Relaxed surfaces of V4GaC2 (P63/mmc)

Miller indices refer to the conventional cell with roughly a = 2.9 Å, c = 21.7 Å. A slab's termination, or an adsorbate's site, needn't be the most stable one. Unless it was free, the lattice is the bulk crystal's, which may come from another functional.

A (10-17) slab (24 C, 12 Ga and 48 V atoms), relaxed in r2SCAN:
84
Lattice="2.8904 0 0 1.4452 28.0326 0 0 0 27.4898" pbc="T T F"
C 2.89 1.857 7.215
V 1.445 0.52 7.412
V 1.445 3.152 7.58
Ga 2.89 5.36 7.999
V 2.89 8.11 8.163
C 1.445 14.834 8.286
V 1.445 13.08 8.926
V 1.445 10.287 9.092
C 1.445 0.145 9.325
V 1.445 26.834 9.334
V 2.89 1.585 9.358
C 1.445 8.33 9.44
V 2.89 15.355 9.384
Ga 2.89 18.137 9.615
V 1.445 6.416 10.044
Ga 1.445 3.774 10.069
C 2.89 13.487 10.201
C 2.89 21.67 10.283
V 1.445 20.3 10.356
V 1.445 22.995 10.609
V 2.89 8.66 10.825
V 2.89 11.526 10.833
V 2.89 25.262 11.241
V 1.445 0.032 11.316
C 1.445 26.661 11.287
C 2.89 6.751 11.413
Ga 1.445 16.524 11.474
V 1.445 13.83 11.555
Ga 2.89 2.189 11.979
V 2.89 4.855 12.016
C 1.445 11.914 12.189
V 2.89 18.649 12.284
C 1.445 20.04 12.338
V 2.89 21.418 12.437
V 1.445 7.113 12.766
V 1.445 9.974 12.756
V 1.445 23.689 13.14
C 2.89 25.091 13.221
V 1.445 26.494 13.296
C 1.445 5.201 13.373
V 2.89 12.242 13.541
Ga 2.89 14.92 13.53
V 1.445 3.273 13.949
Ga 1.445 0.595 13.96
C 2.89 10.315 14.116
V 1.445 17.054 14.193
C 2.89 18.457 14.269
V 1.445 19.859 14.35
V 2.89 5.541 14.733
V 2.89 8.402 14.723
V 2.89 22.13 15.053
C 1.445 23.508 15.152
V 2.89 24.899 15.206
C 2.89 3.601 15.301
V 1.445 10.66 15.473
Ga 1.445 13.327 15.511
V 2.89 1.686 15.934
Ga 1.445 27.024 16.016
C 1.445 8.764 16.077
V 2.89 15.483 16.174
C 1.445 16.887 16.202
V 2.89 18.286 16.248
V 1.445 3.99 16.657
V 1.445 6.855 16.664
V 1.445 20.553 16.881
V 1.445 23.248 17.134
C 2.89 21.878 17.207
C 1.445 2.028 17.289
V 2.89 9.099 17.446
Ga 2.89 11.742 17.421
Ga 2.89 25.412 17.875
C 2.89 7.186 18.05
V 1.445 0.16 18.106
V 1.445 13.931 18.132
C 2.89 15.371 18.165
V 1.445 16.714 18.156
V 2.89 5.229 18.398
V 2.89 2.435 18.564
C 2.89 0.681 19.204
V 1.445 7.406 19.327
Ga 1.445 10.155 19.491
V 2.89 12.364 19.91
V 2.89 14.996 20.078
C 1.445 13.659 20.274

A (10-19) slab (24 C, 12 Ga and 48 V atoms), relaxed in r2SCAN with the first 33 atoms held:
84
Lattice="2.8904 0 0 1.4452 31.406 0 0 0 24.7587" pbc="T T F"
V 1.445 9.375 10.503
V 1.445 18.656 10.477
V 1.445 2.653 10.768
Ga 1.445 12.033 10.844
C 1.445 7.389 10.854
C 1.445 0.674 11.125
Ga 2.89 27.436 11.135
V 1.445 5.41 11.211
V 2.89 20.813 11.501
V 2.89 30.094 11.476
C 1.445 22.194 11.726
V 2.89 14.092 11.767
C 1.445 15.479 11.997
V 2.89 23.581 11.956
V 2.89 7.579 12.247
V 2.89 16.86 12.221
V 2.89 0.858 12.512
C 2.89 5.594 12.598
Ga 2.89 10.237 12.588
Ga 1.445 25.641 12.879
C 1.445 30.284 12.869
V 2.89 3.614 12.955
V 1.445 19.018 13.245
V 1.445 28.299 13.22
V 1.445 12.297 13.511
C 2.89 20.399 13.47
C 2.89 13.684 13.741
V 1.445 21.786 13.7
V 1.445 5.783 13.991
V 1.445 15.064 13.965
C 1.445 3.798 14.342
Ga 1.445 8.442 14.332
V 2.89 30.468 14.256
C 1.445 10.814 7.409
Ga 1.445 15.758 7.439
V 1.445 6.199 7.571
Ga 2.89 31.228 7.607
C 1.445 4.319 7.687
V 1.445 8.996 7.792
V 1.445 2.413 8.019
V 2.89 24.388 8.136
C 1.445 25.743 8.069
V 2.89 17.791 8.302
C 1.445 19.174 8.412
V 2.89 11.187 8.569
V 2.89 26.996 8.591
V 2.89 20.458 8.868
Ga 2.89 13.873 9.02
V 2.89 4.43 9.06
C 2.89 9.214 9.118
Ga 1.445 29.227 9.211
C 2.89 2.446 9.359
V 2.89 7.183 9.477
V 2.89 0.481 9.763
V 1.445 22.584 9.777
C 2.89 23.964 10.018
V 1.445 15.915 10.058
C 2.89 17.288 10.247
V 1.445 25.374 10.186
C 2.89 28.459 14.597
V 1.445 1.818 14.659
Ga 2.89 23.795 14.669
V 2.89 17.248 14.937
V 2.89 26.449 15.028
C 1.445 18.618 15.205
V 2.89 10.501 15.275
C 1.445 11.91 15.447
V 2.89 19.986 15.455
V 2.89 3.918 15.737
V 2.89 13.285 15.69
V 1.445 28.618 15.908
C 2.89 1.945 16.065
Ga 2.89 6.702 16.129
V 0 0 16.227
Ga 1.445 22.065 16.45
C 1.445 26.738 16.401
V 1.445 15.438 16.545
V 1.445 24.902 16.608
V 1.445 8.85 16.884
C 2.89 16.735 17.034
V 1.445 18.08 17.086
V 1.445 2.158 17.322
V 1.445 11.469 17.325
C 2.89 10.115 17.391

A (1 0 -1 11) slab (28 C, 14 Ga and 56 V atoms), relaxed in r2SCAN:
98
Lattice="2.8904 0 0 1.4452 35.1706 0 0 0 25.5525" pbc="T T F"
V 2.89 3.521 7.454
C 2.89 11.891 7.462
V 2.89 20.839 7.67
V 2.89 10.067 7.77
Ga 2.89 16.937 7.918
C 1.445 22.171 7.871
V 2.89 27.278 8.141
C 1.445 28.636 8.175
Ga 2.89 34.142 8.194
V 2.89 23.411 8.486
C 1.445 3.56 8.728
V 1.445 12.201 8.65
V 1.445 1.558 8.818
V 1.445 5.516 8.796
V 2.89 29.846 8.794
C 1.445 10.187 9.067
V 1.445 18.787 9.063
V 1.445 8.132 9.324
Ga 1.445 14.857 9.329
C 2.89 20.111 9.49
V 1.445 25.376 9.62
Ga 1.445 32.015 9.565
V 1.445 21.441 9.892
C 2.89 26.721 9.993
V 2.89 3.507 10.143
C 2.89 1.484 10.211
V 1.445 28.109 10.258
V 1.445 34.649 10.373
V 2.89 10.233 10.458
V 2.89 16.759 10.625
C 2.89 8.226 10.682
V 2.89 6.199 10.853
Ga 2.89 12.872 10.934
C 1.445 18.109 10.957
V 2.89 23.456 11.132
V 2.89 19.454 11.367
Ga 2.89 30.09 11.36
C 1.445 24.8 11.531
V 1.445 1.534 11.626
C 2.89 34.696 11.757
V 2.89 26.151 11.883
V 2.89 32.684 11.86
V 1.445 8.267 12.069
V 1.445 14.806 12.108
C 1.445 6.275 12.28
V 1.445 4.264 12.404
C 2.89 16.157 12.514
Ga 1.445 10.876 12.609
V 1.445 21.486 12.652
V 1.445 17.5 12.901
Ga 1.445 28.11 12.943
C 2.89 22.829 13.039
V 1.445 34.721 13.149
C 1.445 32.71 13.272
V 1.445 24.18 13.444
V 1.445 30.719 13.484
V 2.89 6.302 13.692
V 2.89 12.834 13.67
C 2.89 4.29 13.796
V 2.89 2.281 13.926
C 1.445 14.186 14.021
Ga 2.89 8.896 14.193
V 2.89 19.532 14.185
V 2.89 15.53 14.42
C 1.445 20.877 14.596
Ga 2.89 26.113 14.619
V 2.89 32.787 14.699
V 2.89 22.226 14.927
C 2.89 30.759 14.871
V 2.89 28.753 15.094
V 1.445 4.337 15.179
C 1.445 2.331 15.342
V 1.445 10.876 15.295
V 1.445 0.308 15.41
C 2.89 12.264 15.559
V 1.445 17.545 15.66
V 1.445 13.609 15.933
Ga 1.445 6.971 15.988
C 2.89 18.875 16.062
Ga 1.445 24.128 16.224
V 1.445 30.853 16.229
V 1.445 20.199 16.489
C 1.445 28.798 16.485
V 2.89 2.257 16.735
C 2.89 0.256 16.824
V 2.89 9.14 16.759
V 1.445 33.47 16.756
V 1.445 26.785 16.902
V 2.89 15.575 17.067
Ga 2.89 4.843 17.359
C 1.445 10.35 17.377
V 2.89 11.708 17.411
Ga 2.89 22.049 17.634
C 1.445 16.815 17.682
V 2.89 28.918 17.782
V 2.89 18.147 17.883
V 1.445 0.294 18.098
C 2.89 27.095 18.09

A (1 0 -1 10) slab (28 C, 14 Ga and 56 V atoms), relaxed in r2SCAN:
98
Lattice="2.8904 0 0 0 33.2474 0 0 0 25.1312" pbc="T T F"
Ga 1.445 25.16 7.304
V 1.445 11.65 7.38
V 1.445 4.781 7.529
C 0 12.991 7.501
V 1.445 18.257 7.481
C 0 19.614 7.481
C 1.445 2.932 7.575
C 1.445 29.644 7.685
V 1.445 31.522 7.654
Ga 1.445 7.648 7.828
V 1.445 27.726 7.884
V 1.445 1.067 8.024
V 1.445 14.26 8.054
V 1.445 20.839 8.062
Ga 0 23.044 8.759
V 0 9.666 8.906
V 0 3.203 8.977
V 0 16.366 9.027
V 0 29.672 9.071
C 1.445 11.015 9.234
C 0 27.668 9.223
C 1.445 17.729 9.336
C 0 1.176 9.351
Ga 0 5.833 9.505
V 0 25.677 9.498
V 0 12.369 9.567
V 0 19.131 9.579
V 0 32.422 9.611
V 1.445 7.771 10.602
V 1.445 14.498 10.644
Ga 1.445 21.162 10.62
V 1.445 27.778 10.637
V 1.445 1.299 10.729
C 0 9.134 10.853
C 1.445 25.78 10.872
C 0 15.868 10.957
C 1.445 32.549 11.025
V 1.445 23.772 11.057
Ga 1.445 3.935 11.164
V 1.445 10.497 11.164
V 1.445 17.244 11.249
V 1.445 30.553 11.25
V 0 5.904 12.233
V 0 12.62 12.3
Ga 0 19.251 12.256
V 0 25.861 12.263
V 0 32.636 12.41
C 1.445 7.279 12.533
C 0 23.86 12.472
C 1.445 13.985 12.598
V 0 21.876 12.721
C 0 30.651 12.659
V 0 8.643 12.831
Ga 0 2.013 12.875
V 0 15.359 12.898
V 0 28.65 12.868
V 1.445 4.02 13.882
V 1.445 23.959 13.881
V 1.445 10.767 13.967
Ga 1.445 17.329 13.967
C 1.445 21.962 14.107
V 1.445 30.739 14.074
C 0 5.396 14.174
C 0 12.13 14.279
C 1.445 28.731 14.259
V 1.445 19.965 14.402
Ga 1.445 0.102 14.511
V 1.445 6.766 14.487
V 1.445 13.493 14.529
V 1.445 26.733 14.494
V 0 22.089 15.52
V 0 2.133 15.552
V 0 8.895 15.565
Ga 0 15.431 15.626
V 0 28.835 15.633
C 1.445 3.535 15.795
C 0 20.088 15.78
C 1.445 10.249 15.897
C 0 26.843 15.909
V 0 4.898 16.104
V 0 24.839 16.06
V 0 11.598 16.225
V 0 18.061 16.154
Ga 0 31.467 16.372
V 1.445 0.425 17.069
V 1.445 7.004 17.077
V 1.445 20.196 17.107
V 1.445 26.785 17.247
Ga 1.445 13.615 17.303
C 1.445 24.868 17.446
V 1.445 22.99 17.477
C 0 8.273 17.631
V 1.445 16.483 17.602
C 1.445 18.332 17.556
C 0 1.65 17.651
V 1.445 3.007 17.651
V 1.445 9.614 17.751
Ga 1.445 29.351 17.827

A (1 0 -1 11) slab (28 C, 14 Ga and 56 V atoms), relaxed in r2SCAN with the first 37 atoms held:
98
Lattice="2.8904 0 0 1.4452 35.1706 0 0 0 25.3092" pbc="T T F"
C 2.89 8.202 10.638
V 2.89 16.741 10.654
V 2.89 6.197 10.797
C 1.445 18.098 11.021
Ga 2.89 12.823 11.089
V 2.89 23.455 11.057
Ga 2.89 30.082 11.349
V 2.89 19.45 11.381
C 1.445 24.807 11.417
V 1.445 1.538 11.641
V 2.89 26.164 11.783
C 2.89 34.704 11.8
V 1.445 8.252 12.043
V 2.89 32.693 11.952
C 1.445 6.242 12.195
V 1.445 14.781 12.212
V 1.445 4.237 12.354
Ga 1.445 10.864 12.646
C 2.89 16.138 12.578
V 1.445 21.496 12.614
V 1.445 17.49 12.938
Ga 1.445 28.122 12.906
C 2.89 22.847 12.974
V 1.445 34.749 13.198
V 1.445 24.205 13.341
C 1.445 32.744 13.357
V 1.445 30.733 13.509
V 2.89 6.293 13.6
C 2.89 4.282 13.753
V 2.89 12.821 13.769
V 2.89 2.277 13.912
C 1.445 14.179 14.136
Ga 2.89 8.904 14.204
V 2.89 19.536 14.171
V 2.89 15.53 14.496
C 1.445 20.888 14.531
Ga 2.89 26.162 14.463
V 2.89 3.471 7.425
C 2.89 12.071 7.455
V 2.89 13.927 7.479
V 2.89 20.762 7.649
V 2.89 10.195 7.767
C 1.445 22.096 7.833
Ga 2.89 16.748 7.895
V 2.89 27.34 8.065
C 1.445 28.694 8.13
Ga 2.89 34.121 8.234
V 2.89 23.34 8.445
C 1.445 3.524 8.696
V 1.445 5.485 8.75
V 1.445 1.521 8.827
V 2.89 29.887 8.782
V 1.445 12.236 8.855
C 1.445 10.175 9.068
V 1.445 18.712 9.092
V 1.445 8.158 9.279
Ga 1.445 14.836 9.503
C 2.89 20.046 9.474
V 1.445 25.386 9.516
Ga 1.445 32.029 9.633
V 1.445 21.384 9.866
C 2.89 26.731 9.893
V 2.89 3.485 10.11
C 2.89 1.466 10.222
V 1.445 28.12 10.207
V 1.445 34.636 10.424
V 2.89 10.224 10.461
V 2.89 32.815 14.762
V 2.89 22.248 14.863
C 2.89 30.791 14.902
V 1.445 4.33 15.129
V 2.89 28.784 15.076
C 1.445 2.317 15.336
V 1.445 10.862 15.344
V 1.445 0.298 15.458
C 2.89 12.248 15.658
V 1.445 17.581 15.685
Ga 1.445 6.924 15.941
V 1.445 13.593 16.036
C 2.89 18.918 16.062
Ga 1.445 24.161 16.118
V 1.445 30.874 16.261
V 1.445 20.252 16.452
C 1.445 28.815 16.465
V 2.89 2.224 16.67
C 2.89 0.286 16.816
V 2.89 9.084 16.771
V 1.445 26.793 16.804
V 1.445 33.566 16.839
V 2.89 15.632 17.113
Ga 2.89 4.765 17.333
C 1.445 10.278 17.417
V 2.89 11.632 17.486
Ga 2.89 22.113 17.57
C 1.445 16.878 17.717
V 2.89 28.891 17.764
V 2.89 18.214 17.892
C 2.89 27.059 18.006

A (10-19) slab (24 C, 12 Ga and 48 V atoms), relaxed in r2SCAN:
84
Lattice="2.8904 0 0 1.4452 31.406 0 0 0 29.2323" pbc="T T F"
V 1.445 0.138 7.633
C 2.89 1.49 7.573
V 1.445 2.746 8.06
Ga 2.89 4.902 8.723
V 2.89 7.647 9.204
V 1.445 29.662 9.326
C 2.89 30.981 9.505
V 2.89 0.989 9.67
C 1.445 14.438 9.918
V 1.445 9.713 10.344
V 1.445 12.622 10.371
C 1.445 7.719 10.494
Ga 1.445 3.099 10.596
V 1.445 5.745 10.869
V 2.89 14.844 11.065
V 2.89 27.8 11.07
C 1.445 29.131 11.233
V 2.89 30.534 11.458
Ga 2.89 17.664 11.595
C 2.89 12.901 11.671
V 2.89 7.889 11.913
V 2.89 10.877 12.098
Ga 2.89 1.252 12.324
C 2.89 5.91 12.265
V 1.445 19.78 12.534
C 2.89 21.171 12.546
V 2.89 3.946 12.641
V 1.445 25.872 12.859
C 2.89 27.251 12.956
V 1.445 13.113 13.054
V 1.445 22.436 13.079
V 1.445 28.671 13.221
Ga 1.445 15.862 13.253
C 1.445 11.141 13.483
V 1.445 6.106 13.659
V 1.445 9.143 13.817
C 1.445 4.122 14.022
Ga 2.89 30.803 14.13
V 2.89 17.954 14.3
V 1.445 2.133 14.376
C 1.445 19.343 14.459
V 2.89 20.801 14.633
V 2.89 24.054 14.6
C 1.445 25.513 14.774
V 2.89 11.317 14.856
V 2.89 26.902 14.932
Ga 2.89 14.053 15.102
C 2.89 9.328 15.21
V 2.89 4.307 15.416
V 2.89 7.344 15.574
C 2.89 2.309 15.75
V 1.445 16.185 16.011
Ga 1.445 28.994 15.979
V 2.89 0.337 16.178
V 1.445 22.42 16.153
C 2.89 17.605 16.277
V 1.445 18.984 16.373
V 1.445 9.504 16.591
C 2.89 23.685 16.686
V 1.445 25.076 16.698
Ga 1.445 12.198 16.908
C 1.445 7.54 16.967
V 1.445 2.573 17.134
V 1.445 5.561 17.32
C 1.445 0.549 17.562
Ga 2.89 27.192 17.637
V 2.89 14.322 17.774
C 1.445 15.725 18
V 2.89 17.056 18.163
V 2.89 30.012 18.168
V 2.89 7.705 18.363
Ga 2.89 10.351 18.637
C 2.89 5.731 18.739
V 2.89 0.828 18.861
V 2.89 3.737 18.889
C 1.445 30.418 19.315
V 1.445 12.461 19.563
C 2.89 13.875 19.728
V 1.445 15.194 19.906
V 1.445 5.803 20.028
Ga 1.445 8.548 20.509
V 2.89 10.704 21.173
V 2.89 13.312 21.6
C 1.445 11.96 21.659
